Relaxed surfaces of Ta3Au4 (I4/mmm)

Miller indices refer to the conventional cell with roughly a = 3.4 Å, c = 21.6 Å. A slab's termination, or an adsorbate's site, needn't be the most stable one. Unless it was free, the lattice is the bulk crystal's, which may come from another functional.

A (001) slab with Au8 beyond the crystal's formula (16 Au and 6 Ta atoms), relaxed in r2SCAN:
22
Lattice="4.8283 0 0 0 4.8283 0 0 0 29.9787" pbc="T T F"
Au 0.452 0 7.557
Au 1.962 2.415 7.557
Au 4.432 2.415 8.827
Au 2.811 4.828 8.827
Au 0.159 0.007 10.479
Au 2.255 2.407 10.479
Au 4.77 2.424 11.977
Au 2.472 4.819 11.977
Ta 0.034 0.007 13.464
Ta 2.38 2.408 13.464
Ta 2.419 0.004 14.989
Ta 4.824 2.41 14.989
Ta 2.421 2.448 16.515
Ta 4.822 4.794 16.515
Au 2.405 0.058 18.002
Au 0.009 2.356 18.002
Au 2.421 2.573 19.5
Au 4.822 4.669 19.5
Au 2.413 0.396 21.152
Au 0.001 2.018 21.152
Au 2.414 2.866 22.421
Au 0 4.376 22.421

A (001) slab with Au6 beyond the crystal's formula (14 Au and 6 Ta atoms), relaxed in r2SCAN:
20
Lattice="3.4141 0 0 0 6.8283 0 0 0 29.9787" pbc="T T F"
Au 0 0 7.843
Au 1.707 1.952 8.765
Au 1.707 4.876 8.765
Au 0 3.414 10.416
Au 0 0 10.555
Au 1.707 1.747 11.975
Au 1.707 5.081 11.975
Ta 0 0 13.445
Ta 0 3.414 13.462
Ta 1.707 1.707 14.989
Ta 1.707 5.121 14.989
Ta 0 0 16.516
Ta 0 3.414 16.534
Au 1.707 1.667 18.004
Au 1.707 5.161 18.004
Au 0 3.414 19.424
Au 0 0 19.562
Au 1.707 1.462 21.214
Au 1.707 5.366 21.214
Au 0 3.414 22.136

A (001) slab with Au12 beyond the crystal's formula (20 Au and 6 Ta atoms), relaxed in r2SCAN:
26
Lattice="4.8283 0 0 0 4.8283 0 0 0 32.96" pbc="T T F"
Au 0.472 0 7.507
Au 1.942 2.415 7.507
Au 2.829 0.001 8.815
Au 4.414 2.413 8.815
Au 2.179 2.418 10.446
Au 0.235 4.825 10.446
Au 2.549 0.005 11.952
Au 4.693 2.409 11.952
Au 2.352 2.421 13.468
Au 0.063 4.821 13.468
Ta 2.447 0.006 14.951
Ta 4.796 2.408 14.951
Ta 0.004 0.004 16.48
Ta 2.41 2.41 16.48
Ta 0.006 2.447 18.009
Ta 2.408 4.796 18.009
Au 4.821 0.063 19.492
Au 2.421 2.352 19.492
Au 0.005 2.549 21.008
Au 2.409 4.693 21.008
Au 4.825 0.235 22.514
Au 2.418 2.179 22.514
Au 0.001 2.829 24.145
Au 2.413 4.414 24.145
Au 0 0.472 25.453
Au 2.415 1.942 25.453

A (001) slab (4 Au and 3 Ta atoms), relaxed in r2SCAN:
7
Lattice="3.4141 0 0 0 3.4141 0 0 0 23.9265" pbc="T T F"
Au 0 0 7.539
Au 1.707 1.707 8.945
Ta 0 0 10.446
Ta 1.707 1.707 11.963
Ta 0 0 13.48
Au 1.707 1.707 14.982
Au 0 0 16.387

A (001) slab with Au2 beyond the crystal's formula (10 Au and 6 Ta atoms), relaxed in r2SCAN:
16
Lattice="3.4141 0 0 0 6.8283 0 0 0 26.9776" pbc="T T F"
Au 0 0 7.744
Au 1.707 1.849 8.929
Au 1.707 4.979 8.929
Au 0 0 10.5
Au 0 3.414 10.464
Ta 1.707 1.731 11.972
Ta 1.707 5.097 11.972
Ta 0 0 13.489
Ta 0 3.414 13.489
Ta 1.707 1.731 15.006
Ta 1.707 5.097 15.006
Au 0 0 16.477
Au 0 3.414 16.514
Au 1.707 1.849 18.048
Au 1.707 4.979 18.048
Au 0 0 19.233

A (001) slab with Au2Ta3 beyond the crystal's formula (14 Au and 12 Ta atoms), relaxed in r2SCAN:
26
Lattice="3.4141 0 0 0 6.8283 0 0 0 34.4785" pbc="T T F"
Au 0 6.827 7.642
Au 1.707 1.848 8.904
Au 1.707 4.98 8.906
Ta 0 0.001 10.433
Ta 0 3.413 10.461
Ta 1.707 1.696 11.956
Ta 1.707 5.132 11.956
Ta 0 -0.001 13.48
Ta 0 3.414 13.489
Au 1.707 1.703 14.972
Au 1.707 5.125 14.974
Au 0 0 16.479
Au 0 3.414 16.476
Au 1.707 1.707 18
Au 1.707 5.122 18.003
Au 0 0.004 19.506
Au 0 3.41 19.504
Ta 1.707 1.708 20.999
Ta 1.707 5.121 20.99
Ta 0 0.011 22.522
Ta 0 3.404 22.522
Ta 1.707 1.706 24.046
Ta 1.707 5.122 24.018
Au 0 3.555 25.573
Au 0 6.687 25.575
Au 1.707 1.708 26.837
